Relaxed structures from a DFT study of MoI3 adsorbed on Si-terminated tetragonal MoSi2(112)

They can include metastable forms and reference structures, such as a clean host or a free molecule. Learned potentials proposed many of the starting structures, and made any amorphous part.

A slab (I3Mo25Si60), relaxed in rev-vdW-DF2 with the first 48 atoms held:
88
Lattice="12.8556 0 0 -3.222 9.6417 0 0 0 25" pbc="T T F"
Si 3.178 3.18 6
Si 9.606 3.18 6
Si -0.039 6.394 6
Si 6.389 6.394 6
Si 3.172 9.608 6
Si 9.6 9.608 6
Si 5.609 2.397 6.673
Si 12.036 2.397 6.673
Si 2.392 5.611 6.673
Si 8.82 5.611 6.673
Si -0.825 8.825 6.673
Si 5.603 8.825 6.673
Mo 1.581 1.583 7.321
Mo 8.009 1.583 7.321
Mo 4.793 4.797 7.321
Mo 11.22 4.797 7.321
Mo 1.576 8.011 7.321
Mo 8.004 8.011 7.321
Si 3.982 0.769 7.968
Si 10.41 0.769 7.968
Si 0.765 3.983 7.968
Si 7.193 3.983 7.968
Si 3.977 7.197 7.968
Si 10.404 7.197 7.968
Si 3.196 3.199 8.641
Si 9.624 3.199 8.641
Si -0.02 6.413 8.641
Si 6.407 6.413 8.641
Si 3.191 9.627 8.641
Si 9.619 9.627 8.641
Mo 5.597 2.385 9.289
Mo 12.024 2.385 9.289
Mo 2.38 5.599 9.289
Mo 8.808 5.599 9.289
Mo -0.836 8.813 9.289
Mo 5.591 8.813 9.289
Si 1.57 1.571 9.937
Si 7.997 1.571 9.937
Si 4.781 4.785 9.937
Si 11.209 4.785 9.937
Si 1.564 7.999 9.937
Si 7.992 7.999 9.937
Si 4 0.787 10.609
Si 10.428 0.787 10.609
Si 0.784 4.001 10.609
Si 7.212 4.001 10.609
Si 3.995 7.215 10.609
Si 10.423 7.215 10.609
Mo 3.175 9.604 11.238
Mo 3.185 3.211 11.263
Mo 9.619 3.19 11.259
Mo -0.028 6.402 11.252
Mo 6.413 6.399 11.252
Mo 9.617 9.627 11.27
Si 12.033 2.41 11.843
Si 8.817 5.612 11.848
Si 5.599 8.824 11.838
Si 5.599 2.409 11.86
Si 2.409 5.604 11.861
Si -0.823 8.827 11.851
Si 1.568 8.01 12.58
Si 11.234 4.79 12.72
Si 8.001 7.992 12.743
Si 1.597 1.575 12.756
Si 7.991 1.556 12.756
Si 4.786 4.79 12.805
Mo 4.02 0.805 13.14
Mo 10.436 0.81 13.17
Mo 0.805 4.024 13.182
Mo 7.24 4.006 13.174
Mo -2.413 7.237 13.169
Mo 4.027 7.228 13.164
Si 9.632 3.149 13.857
Si 3.199 3.159 13.874
Si -0.028 6.419 13.887
Si 6.424 6.359 13.855
Si 3.155 9.535 13.869
Si 9.615 9.588 13.857
Si -0.663 2.372 14.308
Si 9.03 5.532 14.313
Si 5.752 8.771 14.301
Si 5.881 2.22 14.403
Si 2.349 5.755 14.436
Si -0.72 8.819 14.412
Mo 1.563 8.077 15.113
I 5.95 0.747 16.818
I 2.556 6.049 17.02
I -0.692 8.55 17.003

A slab (I3Mo25Si60), relaxed in rev-vdW-DF2 with the first 48 atoms held:
88
Lattice="12.8556 0 0 -3.222 9.6417 0 0 0 25" pbc="T T F"
Si 3.178 3.18 6
Si 9.606 3.18 6
Si -0.039 6.394 6
Si 6.389 6.394 6
Si 3.172 9.608 6
Si 9.6 9.608 6
Si 5.609 2.397 6.673
Si 12.036 2.397 6.673
Si 2.392 5.611 6.673
Si 8.82 5.611 6.673
Si -0.825 8.825 6.673
Si 5.603 8.825 6.673
Mo 1.581 1.583 7.321
Mo 8.009 1.583 7.321
Mo 4.793 4.797 7.321
Mo 11.22 4.797 7.321
Mo 1.576 8.011 7.321
Mo 8.004 8.011 7.321
Si 3.982 0.769 7.968
Si 10.41 0.769 7.968
Si 0.765 3.983 7.968
Si 7.193 3.983 7.968
Si 3.977 7.197 7.968
Si 10.404 7.197 7.968
Si 3.196 3.199 8.641
Si 9.624 3.199 8.641
Si -0.02 6.413 8.641
Si 6.407 6.413 8.641
Si 3.191 9.627 8.641
Si 9.619 9.627 8.641
Mo 5.597 2.385 9.289
Mo 12.024 2.385 9.289
Mo 2.38 5.599 9.289
Mo 8.808 5.599 9.289
Mo -0.836 8.813 9.289
Mo 5.591 8.813 9.289
Si 1.57 1.571 9.937
Si 7.997 1.571 9.937
Si 4.781 4.785 9.937
Si 11.209 4.785 9.937
Si 1.564 7.999 9.937
Si 7.992 7.999 9.937
Si 4 0.787 10.609
Si 10.428 0.787 10.609
Si 0.784 4.001 10.609
Si 7.212 4.001 10.609
Si 3.995 7.215 10.609
Si 10.423 7.215 10.609
Mo 9.597 9.612 11.243
Mo 3.186 3.193 11.258
Mo 9.613 3.205 11.255
Mo -0.01 6.403 11.261
Mo 6.396 6.406 11.253
Mo 3.19 9.621 11.267
Si 5.615 2.395 11.848
Si 12.036 2.396 11.839
Si 2.407 5.607 11.845
Si 8.822 5.611 11.85
Si -0.819 8.816 11.857
Si 5.596 8.836 11.859
Si 8.005 7.998 12.583
Si 1.564 1.576 12.742
Si 4.785 4.806 12.737
Si 11.212 4.804 12.741
Si 8.006 1.567 12.793
Si 1.561 8.024 12.766
Mo -2.407 7.229 13.138
Mo 3.999 0.811 13.172
Mo 10.443 0.811 13.164
Mo 0.804 4.014 13.171
Mo 7.232 4.021 13.164
Mo 4.019 7.237 13.183
Si 9.596 3.202 13.843
Si 3.161 3.208 13.858
Si -0.086 6.436 13.881
Si 6.419 6.395 13.886
Si 3.161 9.612 13.866
Si 9.525 9.587 13.873
Si -0.831 2.511 14.3
Si 5.584 2.538 14.311
Si 2.337 5.787 14.306
Si 8.823 5.704 14.41
Si 5.766 8.767 14.438
Si -1.005 9.101 14.404
Mo 8.078 7.984 15.116
I -2.438 9.129 16.823
I 8.543 5.726 17.002
I 6.055 8.987 17.022

A slab (I3Mo25Si60), relaxed in rev-vdW-DF2 with the first 48 atoms held:
88
Lattice="12.8556 0 0 -3.222 9.6417 0 0 0 25" pbc="T T F"
Si 3.178 3.18 6
Si 9.606 3.18 6
Si -0.039 6.394 6
Si 6.389 6.394 6
Si 3.172 9.608 6
Si 9.6 9.608 6
Si 5.609 2.397 6.673
Si 12.036 2.397 6.673
Si 2.392 5.611 6.673
Si 8.82 5.611 6.673
Si -0.825 8.825 6.673
Si 5.603 8.825 6.673
Mo 1.581 1.583 7.321
Mo 8.009 1.583 7.321
Mo 4.793 4.797 7.321
Mo 11.22 4.797 7.321
Mo 1.576 8.011 7.321
Mo 8.004 8.011 7.321
Si 3.982 0.769 7.968
Si 10.41 0.769 7.968
Si 0.765 3.983 7.968
Si 7.193 3.983 7.968
Si 3.977 7.197 7.968
Si 10.404 7.197 7.968
Si 3.196 3.199 8.641
Si 9.624 3.199 8.641
Si -0.02 6.413 8.641
Si 6.407 6.413 8.641
Si 3.191 9.627 8.641
Si 9.619 9.627 8.641
Mo 5.597 2.385 9.289
Mo 12.024 2.385 9.289
Mo 2.38 5.599 9.289
Mo 8.808 5.599 9.289
Mo -0.836 8.813 9.289
Mo 5.591 8.813 9.289
Si 1.57 1.571 9.937
Si 7.997 1.571 9.937
Si 4.781 4.785 9.937
Si 11.209 4.785 9.937
Si 1.564 7.999 9.937
Si 7.992 7.999 9.937
Si 4 0.787 10.609
Si 10.428 0.787 10.609
Si 0.784 4.001 10.609
Si 7.212 4.001 10.609
Si 3.995 7.215 10.609
Si 10.423 7.215 10.609
Mo 6.392 6.391 11.239
Mo 3.188 3.188 11.253
Mo 9.63 3.185 11.252
Mo -0.022 6.413 11.27
Mo 3.18 9.639 11.264
Mo 9.613 9.618 11.258
Si 12.034 2.398 11.848
Si 8.816 5.61 11.839
Si -0.828 8.839 11.843
Si 5.625 2.39 11.861
Si 2.393 5.613 11.851
Si 5.594 8.836 11.86
Si 4.785 4.796 12.581
Si 1.596 1.577 12.72
Si 11.218 4.779 12.743
Si 8.003 1.577 12.803
Si 1.592 8.003 12.754
Si 7.987 7.986 12.754
Mo 4.014 7.233 13.14
Mo 4.022 0.809 13.182
Mo 10.456 0.792 13.174
Mo 0.804 4.023 13.169
Mo 7.244 4.014 13.164
Mo 10.431 7.238 13.169
Si 9.64 3.145 13.855
Si 3.19 3.205 13.887
Si 6.371 6.321 13.87
Si -0.024 6.373 13.857
Si 3.194 9.586 13.872
Si 9.628 9.576 13.857
Si -0.609 2.317 14.314
Si 8.965 5.561 14.301
Si -0.662 8.794 14.307
Si 5.567 2.541 14.436
Si 2.498 5.605 14.412
Si 5.874 8.649 14.405
Mo 4.779 4.862 15.113
I 5.926 7.195 16.821
I 5.774 2.836 17.02
I 2.521 5.328 17.003
